Relaxed surfaces of Ti3B2C2 (R-3m)

Miller indices refer to the conventional cell with roughly a = 3.0 Å, c = 24.6 Å. A slab's termination, or an adsorbate's site, needn't be the most stable one. Unless it was free, the lattice is the bulk crystal's, which may come from another functional.

A (10-17) slab (10 B, 10 C and 15 Ti atoms), relaxed in PBEsol:
35
Lattice="3.0361 0 0 -1.5181 10.1789 0 0 0 23.7514" pbc="T T F"
B 0 3.236 7.461
C 1.518 7.083 7.645
C 1.518 10.144 7.572
Ti 1.518 1.416 7.652
Ti 0 5.673 7.823
Ti 0 8.622 7.759
B 1.518 3.807 7.919
B 1.518 4.82 9.427
C 1.518 1.533 9.721
Ti 0 2.99 9.74
Ti 0 0.01 9.786
C 0 8.681 9.814
Ti 1.518 7.207 9.858
B 0 5.399 10.091
B 0 6.385 11.551
C 0 3.103 11.833
Ti 1.518 4.571 11.817
C 0 0.066 11.918
Ti 1.518 1.585 11.876
Ti 0 8.778 11.934
B 1.518 6.964 12.2
B 1.518 7.95 13.66
C 1.518 4.668 13.938
Ti 0 6.142 13.894
Ti 0 0.179 14.011
C 1.518 1.637 14.031
Ti 0 3.16 13.965
B 0 8.528 14.324
B 0 9.541 15.832
Ti 1.518 7.675 15.929
Ti 1.518 4.726 15.993
Ti 1.518 1.754 16.1
C 0 6.266 16.106
C 0 3.205 16.179
B 1.518 10.112 16.29

A (1 0 -1 10) slab (12 B, 12 C and 18 Ti atoms), relaxed in PBEsol with the first 16 atoms held:
42
Lattice="3.0361 0 0 0 11.9493 0 0 0 25.3767" pbc="T T F"
B 0 1.497 10.878
Ti 0 11.014 10.924
C 1.518 9.58 11.183
Ti 0 8.092 11.498
C 1.518 6.605 11.814
B 0 2.738 12.118
Ti 0 5.171 12.072
Ti 1.518 0.993 12.712
B 1.518 3.426 12.665
C 0 11.508 12.97
Ti 1.518 10.021 13.285
C 0 8.533 13.601
B 1.518 4.666 13.906
Ti 1.518 7.099 13.859
Ti 0 2.921 14.499
B 0 5.355 14.452
Ti 0 7.034 7.428
C 1.518 5.73 7.533
Ti 0 4.188 8.018
C 1.518 2.722 8.155
Ti 0 1.345 8.595
B 0 10.856 8.618
B 1.518 11.51 8.988
Ti 1.518 9.138 9.167
C 0 7.675 9.332
Ti 1.518 6.151 9.744
C 0 4.678 10.012
B 1.518 0.808 10.315
Ti 1.518 3.226 10.321
C 1.518 1.48 14.779
Ti 0 11.942 15.067
C 1.518 10.461 15.386
Ti 0 9.01 15.618
B 0 6.578 15.75
Ti 1.518 4.811 16.207
B 1.518 7.235 16.307
C 0 3.431 16.622
Ti 1.518 1.907 16.796
C 0 0.432 17.234
B 1.518 8.616 17.441
Ti 1.518 10.961 17.421
B 0 9.232 17.819

A (10-14) slab (10 B, 10 C and 15 Ti atoms), relaxed in PBEsol with the first 14 atoms held:
35
Lattice="3.0361 0 0 0 8.8465 0 0 0 26.6081" pbc="T T F"
Ti 1.518 1.862 11.075
B 0 3.698 11.238
B 1.518 4.107 12.016
Ti 0 5.942 12.178
C 1.518 7.358 12.522
Ti 0 0 12.834
C 1.518 1.488 13.146
Ti 0 2.904 13.49
B 1.518 4.74 13.652
B 0 5.149 14.43
Ti 1.518 6.984 14.592
C 0 8.4 14.936
Ti 1.518 1.042 15.248
C 0 2.53 15.56
Ti 0 3.962 7.526
C 1.518 5.305 7.613
Ti 0 6.785 8.101
C 1.518 8.286 8.268
Ti 0 0.804 8.674
B 1.518 2.662 8.814
B 0 3.075 9.581
Ti 1.518 4.879 9.806
C 0 6.346 10.097
Ti 1.518 7.797 10.443
C 0 0.458 10.714
Ti 1.518 3.959 15.867
B 0 5.768 16.081
B 1.518 6.179 16.867
Ti 0 8.068 17.034
C 1.518 0.607 17.381
Ti 0 2.066 17.568
C 1.518 3.489 18.05
Ti 0 4.845 18.187
B 1.518 6.758 18.587
B 0 6.912 19.056
